Relaxed structures from a DFT study of Al substituting for Ir at the asymmetric 52.2° grain boundary (3 -4 0)/(2 -11 10) (Σ75) in CsCl-type IrAl

They can include metastable forms and reference structures, such as a clean host or a free molecule. Learned potentials proposed many of the starting structures, and made any amorphous part.

A form of the boundary (Al167Ir151), relaxed in r2SCAN:
318
Lattice="8.9808 0 -0.0007 -2.9936 14.968 0.002 -2.8158 -4.414 33.0735" pbc="T T T"
Ir 4.49 0 0
Ir 7.482 0.008 -0.003
Ir -1.497 14.964 0.003
Al 0.009 12.884 0.315
Al 3.002 12.885 0.317
Al 5.997 12.883 0.315
Ir -1.486 10.79 0.589
Ir 1.507 10.78 0.593
Ir 4.501 10.778 0.589
Al 0.006 8.677 0.899
Al 2.997 8.675 0.905
Al 5.989 8.68 0.907
Ir 1.491 6.584 1.184
Ir 4.483 6.584 1.191
Ir 7.477 6.584 1.188
Al -0.016 4.487 1.502
Al 2.986 4.488 1.505
Al 5.971 4.486 1.501
Ir 1.493 2.368 1.776
Ir 4.478 2.374 1.783
Ir 7.475 2.379 1.778
Al 0.006 0.286 2.126
Al 3.004 0.285 2.124
Al 5.989 0.285 2.122
Ir -1.48 13.176 2.416
Ir 1.509 13.18 2.39
Ir 4.51 13.168 2.39
Al 0.005 11.071 2.683
Al 3.024 11.068 2.674
Al 6.003 11.071 2.692
Ir -1.488 8.986 2.969
Ir 1.499 8.962 2.978
Ir 4.487 8.972 2.992
Al -0.022 6.878 3.307
Al 2.987 6.87 3.322
Al 5.961 6.873 3.308
Ir 1.472 4.779 3.539
Ir 4.474 4.778 3.569
Ir 7.453 4.781 3.553
Al -0.005 2.675 3.855
Al 2.974 2.69 3.883
Al 5.952 2.671 3.858
Ir 1.524 0.578 4.227
Ir 4.495 0.571 4.226
Ir 7.494 0.571 4.186
Al 3.041 13.466 4.549
Al -2.946 13.456 4.578
Al 0.021 13.466 4.591
Ir 1.534 11.353 4.691
Ir 4.528 11.365 4.738
Ir -1.474 11.359 4.769
Al 6.033 9.242 5.087
Al 0.06 9.246 5.19
Al 2.912 9.245 5.175
Ir 4.471 7.14 5.38
Ir -1.539 7.154 5.355
Ir 1.47 7.164 5.365
Al -0.088 5.1 5.669
Al 2.977 5.096 5.713
Al 5.972 5.146 5.82
Ir 1.464 2.988 5.915
Ir 4.461 2.96 5.925
Ir 7.431 2.962 5.854
Al 0.084 0.885 6.333
Al 3.025 0.886 6.51
Al 5.965 0.851 6.464
Ir 1.569 13.736 6.641
Ir 4.566 13.739 6.621
Al 0.179 11.559 6.735
Al 3.002 11.542 6.78
Ir -1.418 13.722 6.788
Al -2.966 11.577 6.907
Ir 4.531 9.484 7.027
Ir -1.396 9.518 7.182
Al -0.196 7.3 7.483
Al 2.874 7.621 7.576
Ir 1.347 5.427 7.71
Al 5.966 3.357 7.848
Al -0.333 3.583 7.852
Ir 4.282 5.436 7.945
Al 5.882 7.513 7.903
Al 2.892 3.271 7.955
Ir 7.674 1.098 8.326
Al 0.643 9.547 8.599
Al 3.494 -0.728 8.899
Al 4.356 10.854 8.942
Al -1.006 11.657 8.939
Ir 1.643 11.831 8.884
Al 1.028 0.204 8.975
Al 3.454 13.765 9
Ir -3.072 12.918 9.11
Al 5.53 1.294 9.682
Ir 3.026 1.713 9.803
Al -0.319 5.473 9.903
Al 0.581 2.539 9.986
Ir 7.147 3.404 9.974
Al 4.639 4.009 10.055
Ir 2.18 4.661 10.119
Ir 6.195 6.2 10.138
Ir 1.279 7.585 10.073
Al 3.731 6.792 10.183
Al -1.388 8.258 10.302
Al 2.502 9.775 10.71
Ir -0.023 10.397 10.866
Al -2.546 11.153 11.01
Ir 3.97 11.868 11.07
Al 1.503 12.576 11.222
Ir -0.97 13.216 11.217
Al -0.479 -0.972 11.331
Ir 6.05 -0.374 11.576
Al 3.582 0.239 11.661
Al -1.387 1.644 11.726
Ir 1.076 0.957 11.817
Ir 5.092 2.369 11.966
Al 2.613 3.034 12.004
Ir 0.13 3.804 12.12
Al 6.592 4.52 12.131
Ir 4.096 5.173 12.276
Al 1.601 5.899 12.253
Ir -0.869 6.591 12.344
Al 5.576 7.37 12.259
Ir 3.09 7.972 12.538
Al 0.602 8.639 12.606
Ir -1.929 9.377 12.766
Al 4.568 10.036 12.763
Ir 2.063 10.774 13.038
Al -0.46 11.493 13.119
Ir -2.961 12.189 13.274
Al 3.549 12.886 13.388
Ir 4.027 -1.418 13.529
Al 1.56 -0.728 13.585
Ir -0.921 0.006 13.737
Al 5.579 0.699 13.824
Ir 3.107 1.391 13.957
Al 0.595 2.104 13.994
Ir -1.891 2.802 14.093
Al 4.591 3.498 14.184
Ir 2.094 4.191 14.289
Al -0.411 4.902 14.328
Ir 6.082 5.6 14.414
Al 3.582 6.291 14.494
Ir 1.075 6.974 14.586
Al -1.412 7.673 14.639
Ir 5.072 8.367 14.744
Al 2.588 9.055 14.861
Ir 0.093 9.76 14.988
Al -2.413 10.449 15.067
Ir 4.073 11.156 15.216
Al 1.581 11.849 15.339
Ir -0.931 12.557 15.452
Al -0.427 -1.691 15.567
Ir 6.063 -0.997 15.683
Al 3.57 -0.294 15.801
Ir 1.083 0.405 15.891
Al -1.411 1.111 16.004
Ir 5.095 1.804 16.124
Al 2.586 2.499 16.199
Ir 0.09 3.192 16.294
Al -2.403 3.891 16.366
Ir 4.089 4.584 16.462
Al 1.584 5.279 16.537
Ir -0.92 5.974 16.612
Al 5.572 6.667 16.708
Ir 3.079 7.366 16.779
Al 0.583 8.059 16.875
Ir -1.926 8.753 16.95
Al 4.58 9.447 17.07
Ir 2.086 10.153 17.183
Al -0.401 10.852 17.273
Ir -2.894 11.555 17.391
Al 3.596 12.249 17.506
Ir 4.1 -1.999 17.622
Al 1.588 -1.291 17.735
Ir -0.904 -0.598 17.858
Al 5.582 0.109 18.007
Ir 3.076 0.798 18.085
Al 0.581 1.503 18.213
Ir -1.903 2.191 18.329
Al 4.581 2.885 18.434
Ir 2.094 3.584 18.488
Al -0.413 4.267 18.58
Ir -2.913 4.958 18.66
Al 3.58 5.656 18.746
Ir 1.075 6.366 18.784
Al -1.422 7.059 18.889
Ir 5.06 7.756 18.981
Al 2.573 8.454 19.08
Ir 0.062 9.167 19.116
Al -2.41 9.858 19.25
Ir 4.089 10.552 19.337
Al 1.609 11.286 19.489
Ir -0.858 11.976 19.545
Al -0.38 -2.328 19.686
Ir 6.129 -1.632 19.799
Al 3.629 -0.935 19.955
Ir 1.106 -0.216 20.036
Al -1.4 0.522 20.311
Ir 5.098 1.181 20.308
Al 2.567 1.919 20.468
Ir 0.079 2.586 20.535
Ir 4.038 3.967 20.73
Al -2.407 3.188 20.815
Al 1.568 4.659 20.821
Ir -0.927 5.385 20.798
Al -3.423 6.038 20.943
Ir 3.038 6.754 20.954
Al 0.556 7.524 21.07
Ir -1.923 8.189 21.108
Al 4.556 8.914 21.348
Ir 2.093 9.601 21.257
Al -0.413 10.319 21.413
Ir -2.882 10.932 21.498
Al 3.648 11.53 21.743
Ir 4.139 -2.658 21.857
Al 1.666 -2.018 21.852
Ir -0.801 -1.31 22.003
Al 5.715 -0.596 22.064
Ir 3.192 0.161 22.208
Al 0.666 0.783 22.364
Al 4.557 2.3 22.772
Al -0.562 3.766 22.891
Ir -3.026 4.358 22.936
Ir 1.89 2.973 23.001
Ir 0.989 5.897 22.954
Al -1.47 6.549 23.019
Ir -3.978 7.154 23.1
Al 2.587 8.019 23.088
Al 3.488 5.085 23.171
Ir 0.143 8.845 23.27
Al -2.361 9.264 23.392
Ir 6.241 -2.36 23.964
Al -0.285 -3.207 24.073
Al 4.175 -1.099 24.135
Al -1.187 -0.296 24.131
Al 2.141 10.354 24.098
Ir 1.526 -1.273 24.19
Al -0.325 11.286 24.174
Al 2.526 1.011 24.475
Ir -4.506 9.46 24.748
Ir -1.113 5.122 25.129
Al 0.277 7.287 25.118
Al -2.713 3.045 25.171
Al 3.502 6.975 25.222
Al -2.797 7.201 25.226
Ir 1.822 5.131 25.364
Al 0.295 2.937 25.498
Al 3.365 3.258 25.591
Ir 4.565 1.04 25.892
Ir -1.363 1.074 26.047
Al 6.135 -1.019 26.167
Ir 4.586 -3.164 26.286
Al 0.167 -0.984 26.294
Al 2.99 -1.001 26.339
Ir 1.6 -3.178 26.433
Ir -1.397 -3.181 26.453
Al -2.796 9.707 26.61
Al 0.144 9.672 26.564
Al 3.085 9.673 26.741
Ir -1.292 7.598 27.149
Ir -4.263 7.596 27.22
Ir 1.705 7.57 27.159
Al -2.803 5.412 27.254
Al 0.192 5.462 27.36
Al 3.257 5.458 27.405
Ir -1.302 3.418 27.694
Ir 1.699 3.393 27.709
Ir 4.708 3.404 27.719
Al 0.257 1.313 27.899
Al 3.108 1.312 27.884
Al -2.865 1.316 27.987
Ir -1.359 -0.807 28.335
Ir 4.643 -0.801 28.305
Ir 1.635 -0.795 28.383
Al 0.128 -2.908 28.525
Al 3.147 -2.908 28.482
Al 6.115 -2.899 28.496
Ir -1.326 9.987 28.848
Ir 1.645 9.98 28.847
Ir -4.325 9.987 28.888
Al -2.784 7.887 29.216
Al 0.195 7.868 29.19
Al 3.173 7.883 29.219
Ir -4.284 5.777 29.521
Ir -1.305 5.78 29.505
Ir 1.697 5.779 29.535
Al -2.792 3.685 29.766
Al 0.181 3.688 29.752
Al 3.19 3.68 29.767
Ir -1.319 1.586 30.082
Ir 1.67 1.596 30.096
Ir 4.657 1.572 30.105
Al -2.835 -0.513 30.382
Al 0.145 -0.51 30.4
Al 3.164 -0.513 30.39
Ir -1.341 -2.61 30.684
Ir 1.659 -2.622 30.684
Ir 4.649 -2.618 30.657
Al 3.163 10.272 30.948
Al -2.82 10.273 30.951
Al 0.165 10.273 30.95
Ir -4.306 8.179 31.296
Ir -1.31 8.184 31.291
Ir 1.676 8.19 31.297
Al -2.802 6.072 31.573
Al 0.183 6.07 31.569
Al 3.184 6.071 31.572
Ir -4.308 3.974 31.886
Ir -1.314 3.974 31.883
Ir 1.677 3.974 31.89
Al -2.82 1.878 32.166
Al 0.172 1.883 32.169
Al 3.163 1.881 32.175
Ir -1.332 -0.22 32.485
Ir 1.661 -0.222 32.481
Ir 4.655 -0.232 32.485
Al -2.828 -2.325 32.759
Al 0.167 -2.327 32.757
Al 3.16 -2.326 32.758

A form of the boundary (Al169Ir153), relaxed in r2SCAN:
322
Lattice="8.9808 0 -0.0045 -2.9936 14.968 0.0096 3.0816 -4.2464 33.1477" pbc="T T T"
Ir 4.49 0 0
Ir 7.466 0.025 -0.002
Al 0.011 12.879 0.334
Al 3.003 12.881 0.33
Al 5.994 12.882 0.33
Ir -1.484 10.775 0.608
Ir 1.507 10.773 0.616
Ir 4.499 10.772 0.612
Al 0.004 8.673 0.917
Al 2.999 8.672 0.908
Al 5.989 8.673 0.911
Ir 1.491 6.586 1.193
Ir 4.484 6.588 1.188
Ir 7.476 6.589 1.19
Al -0.013 4.491 1.472
Al 2.981 4.493 1.48
Al 5.973 4.495 1.479
Ir 1.489 2.384 1.755
Ir 4.484 2.382 1.754
Ir 7.473 2.38 1.763
Al 2.995 0.285 2.114
Al 5.996 0.282 2.108
Al 8.986 0.284 2.11
Ir -1.477 13.168 2.406
Ir 1.511 13.172 2.413
Ir 4.503 13.178 2.392
Al 0.02 11.072 2.715
Al 2.999 11.071 2.705
Al 6.015 11.071 2.692
Ir -1.499 8.979 3.007
Ir 1.511 8.968 3.008
Ir 4.491 8.955 3.007
Al -0.022 6.881 3.318
Al 2.982 6.88 3.34
Al 5.969 6.885 3.342
Ir 1.465 4.777 3.535
Ir 4.468 4.791 3.533
Ir 7.465 4.784 3.54
Al -0.031 2.667 3.825
Al 2.987 2.672 3.831
Al 5.971 2.678 3.839
Ir 1.504 0.583 4.183
Ir 4.509 0.576 4.191
Ir 7.493 0.566 4.197
Al 0.051 13.469 4.588
Al 3.009 13.468 4.59
Al 6.032 13.47 4.552
Ir 4.53 11.357 4.709
Ir -1.455 11.383 4.764
Ir 1.52 11.38 4.781
Al 0.047 9.253 5.097
Al 3.064 9.246 5.217
Al 5.923 9.268 5.18
Ir 1.451 7.15 5.39
Ir 7.455 7.163 5.399
Ir 4.455 7.107 5.513
Al 2.921 5.07 5.638
Al -0.102 5.115 5.71
Al 6.009 5.064 5.652
Ir 1.432 2.963 5.829
Ir 7.457 2.946 5.888
Ir 4.465 3.002 5.879
Al 3.087 0.877 6.334
Al 6.006 0.871 6.392
Al 8.952 0.854 6.459
Ir -1.43 13.782 6.625
Ir 4.558 13.761 6.631
Al 3.179 11.575 6.756
Al 5.982 11.558 6.809
Ir 1.598 13.746 6.833
Al 0.038 11.65 6.938
Ir -1.426 9.544 7.051
Ir 1.577 9.594 7.167
Al 2.779 7.48 7.602
Al 5.876 7.827 7.566
Ir 1.423 5.363 7.708
Al -0.077 3.269 7.837
Al 2.868 3.339 7.788
Al 4.496 5.553 7.813
Al 5.908 3.215 7.915
Ir 7.13 5.527 7.938
Al -0.09 7.579 7.912
Ir 1.674 1.158 8.35
Al 3.565 9.67 8.664
Al 6.512 -0.618 8.886
Ir 4.656 11.898 8.92
Al 9.406 -1.142 9.017
Al 4.031 0.275 9.037
Al 7.358 10.935 8.976
Al 2.016 11.881 8.979
Ir -0.139 13.03 9.124
Al 8.493 1.345 9.733
Ir 5.991 1.806 9.854
Ir 1.022 3.544 9.978
Al 7.525 4.095 10.047
Ir 5.034 4.712 10.049
Al 2.559 5.593 10.023
Al 3.495 2.598 10.061
Ir 0.052 6.317 10.217
Al 6.546 6.903 10.182
Ir 4.068 7.681 10.159
Al 1.471 8.496 10.276
Ir -1.038 9.083 10.615
Al 5.463 9.832 10.689
Ir 2.959 10.528 10.922
Al 0.414 11.188 10.949
Ir 6.923 11.966 11.124
Al 4.454 12.668 11.25
Ir 1.965 13.299 11.256
Al 2.471 -0.888 11.359
Ir 9.005 -0.298 11.62
Al 6.53 0.308 11.688
Al 1.544 1.742 11.754
Ir 4.021 1.043 11.858
Ir 8.039 2.462 11.986
Al 5.546 3.123 12.029
Ir 3.059 3.902 12.137
Al 0.538 4.61 12.174
Ir 7.004 5.26 12.284
Al 4.525 5.994 12.254
Ir 2.047 6.693 12.392
Al -0.473 7.377 12.464
Ir 5.983 8.046 12.605
Al 3.526 8.743 12.644
Ir 1.024 9.465 12.824
Al 7.49 10.151 12.893
Ir 5.007 10.86 13.079
Al 2.48 11.588 13.159
Ir -0.012 12.262 13.288
Al 6.496 12.966 13.434
Ir 6.971 -1.33 13.566
Al 4.505 -0.645 13.624
Ir 2.031 0.092 13.771
Al 8.526 0.786 13.851
Ir 6.052 1.483 13.98
Al 3.536 2.193 14.027
Ir 1.05 2.898 14.119
Al 7.525 3.587 14.21
Ir 5.028 4.283 14.31
Al 2.528 4.999 14.358
Ir 0.031 5.685 14.463
Al 6.511 6.377 14.534
Ir 4.014 7.066 14.628
Al 1.526 7.765 14.697
Ir 8.005 8.457 14.812
Al 5.517 9.149 14.911
Ir 3.018 9.849 15.028
Al 0.522 10.547 15.116
Ir 7.012 11.243 15.27
Al 4.52 11.938 15.374
Ir 2.012 12.647 15.492
Al 2.521 -1.609 15.591
Ir 9.01 -0.91 15.718
Al 6.519 -0.204 15.833
Ir 4.038 0.498 15.927
Al 1.537 1.197 16.021
Ir 8.038 1.894 16.146
Al 5.532 2.59 16.229
Ir 3.036 3.285 16.32
Al 0.541 3.976 16.396
Ir 7.028 4.675 16.497
Al 4.526 5.37 16.576
Ir 2.025 6.065 16.655
Al 8.511 6.763 16.755
Ir 6.016 7.455 16.832
Al 3.52 8.149 16.923
Ir 1.014 8.846 17.006
Al 7.515 9.542 17.13
Ir 5.014 10.242 17.224
Al 2.533 10.943 17.319
Ir 0.042 11.65 17.434
Al 6.531 12.348 17.561
Ir 7.04 -1.908 17.659
Al 4.532 -1.198 17.777
Ir 2.04 -0.504 17.881
Al 8.53 0.193 18.035
Ir 6.034 0.891 18.124
Al 3.536 1.591 18.24
Ir 1.047 2.282 18.34
Al 7.526 2.974 18.455
Ir 5.038 3.674 18.523
Al 2.541 4.362 18.617
Ir 9.021 5.054 18.689
Al 6.524 5.74 18.793
Ir 4.024 6.456 18.842
Al 1.527 7.153 18.941
Ir 8.002 7.842 19.032
Al 5.516 8.547 19.124
Ir 3 9.257 19.172
Al 0.526 9.954 19.3
Ir 7.021 10.648 19.38
Al 4.547 11.385 19.527
Ir 2.081 12.07 19.585
Al 2.556 -2.227 19.718
Ir 9.064 -1.522 19.863
Al 6.572 -0.849 19.993
Ir 4.045 -0.121 20.073
Al 1.562 0.588 20.259
Ir 8.028 1.275 20.327
Al 5.526 1.997 20.508
Ir 3.069 2.694 20.547
Al 9.525 3.362 20.687
Ir 7.005 4.047 20.759
Al 4.527 4.746 20.897
Ir 2.048 5.48 20.867
Al 8.514 6.13 20.978
Ir 5.993 6.837 21.015
Al 3.506 7.616 21.122
Ir 1.013 8.277 21.165
Ir 5.032 9.696 21.293
Al 7.508 8.997 21.397
Al 2.522 10.431 21.463
Ir 0.047 11.037 21.531
Al 6.581 11.627 21.793
Ir 7.087 -2.56 21.895
Al 4.598 -1.928 21.902
Ir 2.129 -1.227 22.028
Al 8.638 -0.448 22.202
Ir 6.093 0.211 22.23
Al 3.589 0.907 22.463
Ir 10.09 1.657 22.537
Al 7.581 2.244 22.876
Ir 9 4.422 22.934
Ir 4.984 3.058 22.993
Al 2.506 3.836 22.97
Al 6.493 5.146 23.129
Ir 4.018 6.028 23.102
Al 1.527 6.644 23.104
Al 5.557 8.141 23.09
Ir 8.03 7.195 23.173
Ir 3.061 8.933 23.297
Al 0.559 9.395 23.418
Ir 9.191 -2.29 24.027
Al 2.64 -3.086 24.125
Al 5.021 10.465 24.115
Ir 4.396 -1.158 24.232
Al 7.036 -1.142 24.172
Al 1.694 -0.195 24.176
Al 2.54 11.357 24.265
Al 5.487 1.07 24.488
Ir 7.378 9.581 24.802
Al 9.143 3.161 25.24
Ir 1.922 5.212 25.214
Al 3.145 7.525 25.236
Al 4.556 5.186 25.338
Al 9.129 7.47 25.314
Ir 7.629 5.376 25.443
Al 6.184 7.4 25.364
Al 6.273 3.259 25.55
Al 3.176 2.912 25.585
Ir 7.475 1.146 25.985
Ir 10.478 1.196 26.1
Al 9.014 -0.91 26.214
Ir 7.454 -3.007 26.318
Al 3.07 -0.819 26.342
Al 5.873 -0.836 26.395
Ir 4.494 -3.021 26.521
Ir 10.482 -3.043 26.527
Al 0.1 9.886 26.693
Al 3.046 9.868 26.759
Al 5.965 9.862 26.817
Ir 4.587 7.737 27.272
Ir 1.595 7.793 27.263
Ir 7.62 7.776 27.322
Al 9.154 5.625 27.442
Al 3.043 5.675 27.5
Al 6.131 5.67 27.514
Ir 4.597 3.633 27.639
Ir 1.597 3.577 27.752
Ir 7.601 3.59 27.762
Al 5.988 1.493 27.935
Al 3.129 1.471 27.972
Al 9.005 1.487 28.054
Ir 4.522 -0.617 28.442
Ir 7.533 -0.641 28.371
Ir 10.507 -0.644 28.388
Al 3.02 -2.731 28.599
Al 6.043 -2.729 28.562
Al 9.001 -2.729 28.563
Ir 1.559 10.173 28.955
Ir 4.543 10.164 28.961
Ir 7.548 10.156 28.968
Al 3.081 8.062 29.313
Al 6.065 8.068 29.321
Al 9.083 8.073 29.327
Ir 4.584 5.949 29.618
Ir 1.587 5.955 29.612
Ir 7.587 5.962 29.616
Al 3.083 3.855 29.809
Al 6.07 3.859 29.811
Al 9.075 3.859 29.833
Ir 4.561 1.785 30.144
Ir 7.541 1.772 30.144
Ir 10.551 1.761 30.144
Al 6.053 -0.332 30.447
Al 9.032 -0.332 30.436
Al 3.037 -0.332 30.459
Ir 7.541 -2.432 30.738
Ir 10.53 -2.429 30.746
Ir 4.549 -2.438 30.759
Al 0.066 10.456 31.042
Al 3.056 10.457 31.044
Al 6.057 10.454 31.037
Ir 1.579 8.36 31.389
Ir 4.568 8.358 31.397
Ir 7.563 8.356 31.396
Al 3.079 6.244 31.673
Al 6.071 6.246 31.671
Al 9.065 6.248 31.679
Ir 1.576 4.15 31.961
Ir 4.568 4.151 31.963
Ir 7.561 4.153 31.959
Al 3.063 2.067 32.241
Al 6.053 2.068 32.243
Al 9.048 2.066 32.234
Ir 4.553 -0.032 32.54
Ir 7.545 -0.033 32.535
Ir 10.536 -0.036 32.544
Al 3.058 -2.142 32.821
Al 6.049 -2.142 32.821
Al 9.041 -2.14 32.818
Ir 1.586 10.715 33.153
